Relaxed structures from a DFT study of these cases:
- a bilayer of α-In2Se3 (fourfold side down) on α-In2Se3 (fourfold side up) in AcBbA BcCaB stacking; under a vertical pressure of 8 GPa, sites lettered from the bottom, anions in capitals
- a bilayer of α-In2Se3 (fourfold side down) on α-In2Se3 (fourfold side up) midway between AcBbA BcCaB and AcBbA CaAbC stacking; under a vertical pressure of 8 GPa, sites lettered from the bottom, anions in capitals
- a bilayer of α-In2Se3 (fourfold side down) on α-In2Se3 (fourfold side up) in AcBbA AbBcA stacking; under a vertical pressure of 8 GPa, sites lettered from the bottom, anions in capitals
- a bilayer of α-In2Se3 (fourfold side down) on α-In2Se3 (fourfold side up) sliding from AcBbA BcCaB to AcBbA CaAbC stacking; under a vertical pressure of 8 GPa, sites lettered from the bottom, anions in capitals

They can include metastable forms, forms that only their symmetry keeps from distorting, and reference structures, such as a clean host or a free molecule. Many lattices were held, and may come from another functional.

A free-standing sheet (4 In and 6 Se atoms), relaxed in r2SCAN+rVV10 under a vertical pressure of 8 GPa:
10
Lattice="3.4881 -2.0138 0 3.4881 2.0138 0 0 0 31" pbc="T T F"
Se 0 0 7.445
In 4.651 0 8.682
Se 2.325 0 10.273
In 2.325 0 12.728
Se 0 0 13.894
Se 0 0 17.106
In 2.325 0 18.272
Se 2.325 0 20.727
In 4.651 0 22.318
Se 0 0 23.555

A free-standing sheet (4 In and 6 Se atoms), relaxed in r2SCAN+rVV10 with the layers' lateral shift held under a vertical pressure of 8 GPa:
10
Lattice="3.4881 -2.0138 0 3.4881 2.0138 0 0 0 31" pbc="T T F"
Se 1.13 0 8.233
In 5.81 0 9.445
Se 3.074 0 11.256
In 0.833 0 12.979
Se 5.431 0 14.223
Se 0.117 0 16.725
In 2.348 0 17.956
Se 4.098 0 19.841
In 6.618 0 21.561
Se 1.934 0 22.779

A free-standing sheet (4 In and 6 Se atoms), relaxed in r2SCAN+rVV10 under a vertical pressure of 8 GPa:
10
Lattice="3.4881 -2.0138 0 3.4881 2.0138 0 0 0 31" pbc="T T F"
Se 0 0 7.834
In 4.651 0 9.07
Se 2.325 0 10.662
In 2.325 0 13.116
Se 0 0 14.278
Se 2.325 0 16.729
In 4.651 0 17.883
Se 4.651 0 20.337
In 0 0 21.928
Se 2.325 0 23.164

A free-standing sheet (4 In and 6 Se atoms), relaxed in r2SCAN+rVV10 with the layers' lateral shift held under a vertical pressure of 8 GPa:
10
Lattice="3.4881 -2.0138 0 3.4881 2.0138 0 0 0 31" pbc="T T F"
Se 0.939 0 8.312
In 5.615 0 9.526
Se 3.033 0 11.289
In 1.009 0 13.065
Se 5.682 0 14.304
Se 1.404 0 16.703
In 3.721 0 17.94
Se 6.391 0 19.709
In 1.511 0 21.471
Se 3.832 0 22.68

A free-standing sheet (4 In and 6 Se atoms), relaxed in r2SCAN+rVV10 with the layers' lateral shift held under a vertical pressure of 8 GPa:
10
Lattice="3.4881 -2.0138 0 3.4881 2.0138 0 0 0 31" pbc="T T F"
Se 6.782 0 7.809
In 4.44 0 9.044
Se 2.148 0 10.645
In 2.637 0 13.054
Se 0.271 0 14.221
Se 3.759 0 16.779
In 6.125 0 17.946
Se 5.636 0 20.355
In 0.952 0 21.956
Se 3.294 0 23.191

A free-standing sheet (4 In and 6 Se atoms), relaxed in rev-vdW-DF2 under a vertical pressure of 8 GPa:
10
Lattice="3.5131 -2.0283 0 3.5131 2.0283 0 0 0 31" pbc="T T F"
Se 0 0 7.439
In 4.684 0 8.689
Se 2.342 0 10.264
In 2.342 0 12.74
Se 0 0 13.923
Se 0 0 17.077
In 2.342 0 18.26
Se 2.342 0 20.736
In 4.684 0 22.311
Se 0 0 23.561

A free-standing sheet (4 In and 6 Se atoms), relaxed in rev-vdW-DF2 with the layers' lateral shift held under a vertical pressure of 8 GPa:
10
Lattice="3.5131 -2.0283 0 3.5131 2.0283 0 0 0 31" pbc="T T F"
Se 1.05 0 8.295
In 5.735 0 9.52
Se 3.556 0 11.257
In 0.685 0 13.056
Se 5.368 0 14.333
Se 0.035 0 16.67
In 2.278 0 17.953
Se 4.194 0 19.744
In 6.715 0 21.472
Se 2.002 0 22.699

A free-standing sheet (4 In and 6 Se atoms), relaxed in rev-vdW-DF2 under a vertical pressure of 8 GPa:
10
Lattice="3.5131 -2.0283 0 3.5131 2.0283 0 0 0 31" pbc="T T F"
Se 0 0 7.844
In 4.684 0 9.094
Se 2.342 0 10.669
In 2.342 0 13.145
Se 0 0 14.328
Se 2.342 0 16.682
In 4.684 0 17.853
Se 4.684 0 20.328
In 0 0 21.903
Se 2.342 0 23.153

A free-standing sheet (4 In and 6 Se atoms), relaxed in rev-vdW-DF2 with the layers' lateral shift held under a vertical pressure of 8 GPa:
10
Lattice="3.5131 -2.0283 0 3.5131 2.0283 0 0 0 31" pbc="T T F"
Se 0.864 0 8.39
In 5.555 0 9.611
Se 3.45 0 11.386
In 0.913 0 13.096
Se 5.614 0 14.394
Se 1.433 0 16.622
In 3.775 0 17.89
Se 6.406 0 19.625
In 1.513 0 21.383
Se 3.853 0 22.604

A free-standing sheet (4 In and 6 Se atoms), relaxed in rev-vdW-DF2 with the layers' lateral shift held under a vertical pressure of 8 GPa:
10
Lattice="3.5131 -2.0283 0 3.5131 2.0283 0 0 0 31" pbc="T T F"
Se 6.761 0 7.853
In 4.392 0 9.1
Se 2.087 0 10.694
In 2.777 0 13.081
Se 0.378 0 14.273
Se 3.891 0 16.727
In 6.29 0 17.919
Se 5.6 0 20.306
In 0.879 0 21.9
Se 3.247 0 23.147

A free-standing sheet (4 In and 6 Se atoms), relaxed in optB86b-vdW under a vertical pressure of 8 GPa:
10
Lattice="3.505 -2.0236 0 3.505 2.0236 0 0 0 31" pbc="T T F"
Se 0 0 7.43
In 4.673 0 8.684
Se 2.337 0 10.26
In 2.337 0 12.735
Se 0 0 13.923
Se 0 0 17.077
In 2.337 0 18.265
Se 2.337 0 20.74
In 4.673 0 22.316
Se 0 0 23.57

A free-standing sheet (4 In and 6 Se atoms), relaxed in optB86b-vdW with the layers' lateral shift held under a vertical pressure of 8 GPa:
10
Lattice="3.505 -2.0236 0 3.505 2.0236 0 0 0 31" pbc="T T F"
Se 1.048 0 8.286
In 5.723 0 9.515
Se 3.543 0 11.251
In 0.686 0 13.05
Se 5.357 0 14.329
Se 0.033 0 16.674
In 2.27 0 17.96
Se 4.189 0 19.75
In 6.698 0 21.477
Se 1.998 0 22.708

A free-standing sheet (4 In and 6 Se atoms), relaxed in optB86b-vdW under a vertical pressure of 8 GPa:
10
Lattice="3.505 -2.0236 0 3.505 2.0236 0 0 0 31" pbc="T T F"
Se 0 0 7.834
In 4.673 0 9.087
Se 2.337 0 10.665
In 2.337 0 13.139
Se 0 0 14.326
Se 2.337 0 16.684
In 4.673 0 17.86
Se 4.673 0 20.333
In 0 0 21.91
Se 2.337 0 23.163

A free-standing sheet (4 In and 6 Se atoms), relaxed in optB86b-vdW with the layers' lateral shift held under a vertical pressure of 8 GPa:
10
Lattice="3.505 -2.0236 0 3.505 2.0236 0 0 0 31" pbc="T T F"
Se 0.866 0 8.384
In 5.545 0 9.61
Se 3.433 0 11.381
In 0.912 0 13.091
Se 5.601 0 14.391
Se 1.429 0 16.624
In 3.768 0 17.895
Se 6.384 0 19.629
In 1.513 0 21.385
Se 3.847 0 22.61

A free-standing sheet (4 In and 6 Se atoms), relaxed in optB86b-vdW with the layers' lateral shift held under a vertical pressure of 8 GPa:
10
Lattice="3.505 -2.0236 0 3.505 2.0236 0 0 0 31" pbc="T T F"
Se 6.727 0 7.853
In 4.363 0 9.104
Se 2.063 0 10.702
In 2.8 0 13.075
Se 0.403 0 14.274
Se 3.908 0 16.726
In 6.305 0 17.925
Se 5.568 0 20.298
In 0.858 0 21.896
Se 3.222 0 23.147

A free-standing sheet (4 In and 6 Se atoms), relaxed in LDA under a vertical pressure of 8 GPa:
10
Lattice="3.4482 -1.9908 0 3.4482 1.9908 0 0 0 31" pbc="T T F"
Se 0 0 7.532
In 4.598 0 8.771
Se 2.299 0 10.323
In 2.299 0 12.767
Se 0 0 13.944
Se 0 0 17.056
In 2.299 0 18.233
Se 2.299 0 20.677
In 4.598 0 22.229
Se 0 0 23.468

A free-standing sheet (4 In and 6 Se atoms), relaxed in LDA with the layers' lateral shift held under a vertical pressure of 8 GPa:
10
Lattice="3.4482 -1.9908 0 3.4482 1.9908 0 0 0 31" pbc="T T F"
Se 1.016 0 8.425
In 5.608 0 9.637
Se 3.34 0 11.364
In 0.785 0 13.05
Se 5.342 0 14.35
Se 0.002 0 16.638
In 2.211 0 17.926
Se 4.149 0 19.659
In 6.599 0 21.368
Se 1.98 0 22.583

A free-standing sheet (4 In and 6 Se atoms), relaxed in LDA under a vertical pressure of 8 GPa:
10
Lattice="3.4482 -1.9908 0 3.4482 1.9908 0 0 0 31" pbc="T T F"
Se 0 0 7.938
In 4.598 0 9.177
Se 2.299 0 10.73
In 2.299 0 13.174
Se 0 0 14.353
Se 2.299 0 16.657
In 4.598 0 17.825
Se 4.598 0 20.268
In 0 0 21.82
Se 2.299 0 23.059

A free-standing sheet (4 In and 6 Se atoms), relaxed in LDA with the layers' lateral shift held under a vertical pressure of 8 GPa:
10
Lattice="3.4482 -1.9908 0 3.4482 1.9908 0 0 0 31" pbc="T T F"
Se 0.86 0 8.489
In 5.463 0 9.699
Se 3.368 0 11.444
In 0.895 0 13.126
Se 5.504 0 14.42
Se 1.407 0 16.595
In 3.709 0 17.859
Se 6.276 0 19.565
In 1.489 0 21.297
Se 3.785 0 22.506

A free-standing sheet (4 In and 6 Se atoms), relaxed in LDA with the layers' lateral shift held under a vertical pressure of 8 GPa:
10
Lattice="3.4482 -1.9908 0 3.4482 1.9908 0 0 0 31" pbc="T T F"
Se 6.685 0 7.921
In 4.367 0 9.158
Se 2.095 0 10.722
In 2.643 0 13.109
Se 0.301 0 14.292
Se 3.75 0 16.708
In 6.091 0 17.891
Se 5.543 0 20.278
In 0.919 0 21.842
Se 3.237 0 23.079

A free-standing sheet (4 In and 6 Se atoms), relaxed in r2SCAN+rVV10 with the layers' lateral shift held under a vertical pressure of 8 GPa:
10
Lattice="3.4881 -2.0138 0 3.4881 2.0138 0 0 0 31" pbc="T T F"
Se 3.157 1.738 7.909
In 4.299 -0.297 9.139
Se 2.053 -0.236 10.775
In 2.833 0.426 13.032
Se 3.936 -1.631 14.216
Se 3.936 0.121 16.784
In 6.321 0.078 17.968
Se 5.541 0.74 20.225
In 4.299 -1.213 21.861
Se 3.157 0.779 23.091
